Relaxed structures from a DFT study of AlCl3 adsorbed on bare bixbyite In2O3(111)

They can include metastable forms and reference structures, such as a clean host or a free molecule. Learned potentials proposed many of the starting structures, and made any amorphous part.

A slab (AlCl3In48O72), relaxed in r2SCAN+rVV10 with the first 40 atoms held:
124
Lattice="14.3236 0 0 -7.1618 12.4046 0 0 0 29" pbc="T T F"
O -0.072 6.263 5
O 1.769 9.211 5
O -1.705 9.331 5
O 3.417 6.011 5.369
O -3.668 6.436 5.37
O 0.243 12.359 5.369
O 10.505 0.03 5.508
O 8.788 2.981 5.468
O 1.933 3.287 5.507
O 5.347 3.3 5.468
O 7.343 6.12 5.468
O 9.039 9.083 5.508
In -0.003 8.268 5.784
In 6.966 1.944 5.857
In 9.152 5.06 5.857
In 5.36 5.396 5.857
In -1.804 5.543 5.966
In 3.259 8.071 5.965
In -1.462 11.191 5.966
In 10.611 2.016 6.104
In 3.6 2.203 6.105
In 1.517 5.307 6.093
In 7.268 8.181 6.105
In -3.327 8.433 6.094
In 1.802 11.065 6.093
In 0.326 2.225 6.333
In -5.4 11.005 6.333
In 5.066 11.575 6.333
O 1.904 0.682 6.372
O 12.775 1.308 6.37
O 6.798 10.41 6.373
O 5.116 0.781 6.595
O 11.085 4.04 6.595
O 5.277 7.579 6.595
O -0.346 4.232 6.854
O 3.665 9.989 6.854
O -3.326 10.585 6.854
O 1.596 7.308 7.069
O -1.633 7.364 7.07
O 0.03 10.133 7.069
O 7.221 2.197 7.955
O 5.447 5.05 7.954
O 8.803 5.141 7.952
O 10.516 1.809 8.23
O 3.467 2.388 8.233
O 7.489 8.206 8.236
O 1.93 4.868 8.367
O -3.915 8.295 8.362
O 1.976 11.636 8.374
O 0.312 1.987 8.471
O -5.598 11.143 8.466
O 5.294 11.673 8.473
In 5.357 1.298 8.746
In 2.044 0.827 8.814
In 12.578 1.36 8.814
In 10.529 3.982 8.756
In 5.604 7.128 8.758
In 6.867 10.219 8.863
In -0.004 4.139 8.972
In 7.155 4.13 8.97
In -3.586 10.332 8.968
In 3.581 10.334 8.979
In 1.737 6.911 9.119
In -2.051 7.443 9.123
In 0.294 10.448 9.127
In 8.716 1.137 9.191
In 3.791 4.287 9.19
In 8.972 6.959 9.165
O -0.31 6.279 9.477
O 1.875 8.995 9.485
O -1.591 9.542 9.507
O -1.931 3.394 9.572
O 5.202 9.042 9.602
O -3.249 12.387 9.553
O 6.829 0.066 9.71
O 10.859 5.869 9.701
O 3.802 6.464 9.711
O 5.508 3.115 9.983
O 8.864 3.208 9.984
O 7.086 6.055 9.976
O 1.628 0.86 10.886
O 12.705 0.959 10.861
O 7.201 10.542 10.931
O 0.339 4.03 11.091
O -3.892 10.155 11.087
O 3.492 10.678 11.1
O 3.228 4.233 11.344
O 9.197 7.445 11.275
O 9.042 0.681 11.351
O -1.923 7.577 11.538
In -0.332 6.043 11.613
O 1.54 6.959 11.576
In 2.083 9.099 11.624
O 0.341 10.248 11.585
In -1.811 9.65 11.661
In 7.061 0.072 11.843
In -1.533 2.966 11.846
In 10.718 6.071 11.844
In 3.703 6.253 11.844
In -3.781 12.285 11.771
In 5.364 9.595 11.872
In 11.049 0.191 11.982
In 1.795 2.726 11.971
In 8.667 9.384 11.995
In 14.284 0.016 12.108
In 8.957 2.868 12.088
In 5.175 3.213 12.086
In 7.353 6.298 12.078
O -1.938 4.982 12.43
O 3.811 8.236 12.439
O -1.886 11.595 12.407
O 3.661 1.842 12.533
O 6.975 2.141 12.463
O 8.974 4.961 12.468
O 5.526 5.283 12.473
O 6.918 8.289 12.544
O 10.901 2.252 12.568
O 0.065 1.99 12.924
O 5.398 11.462 12.928
O -5.441 11.403 13.051
Cl -4.061 8.946 14.145
Al -5.022 10.959 14.703
Cl -3.518 12.18 15.515
Cl 7.607 10.518 15.854
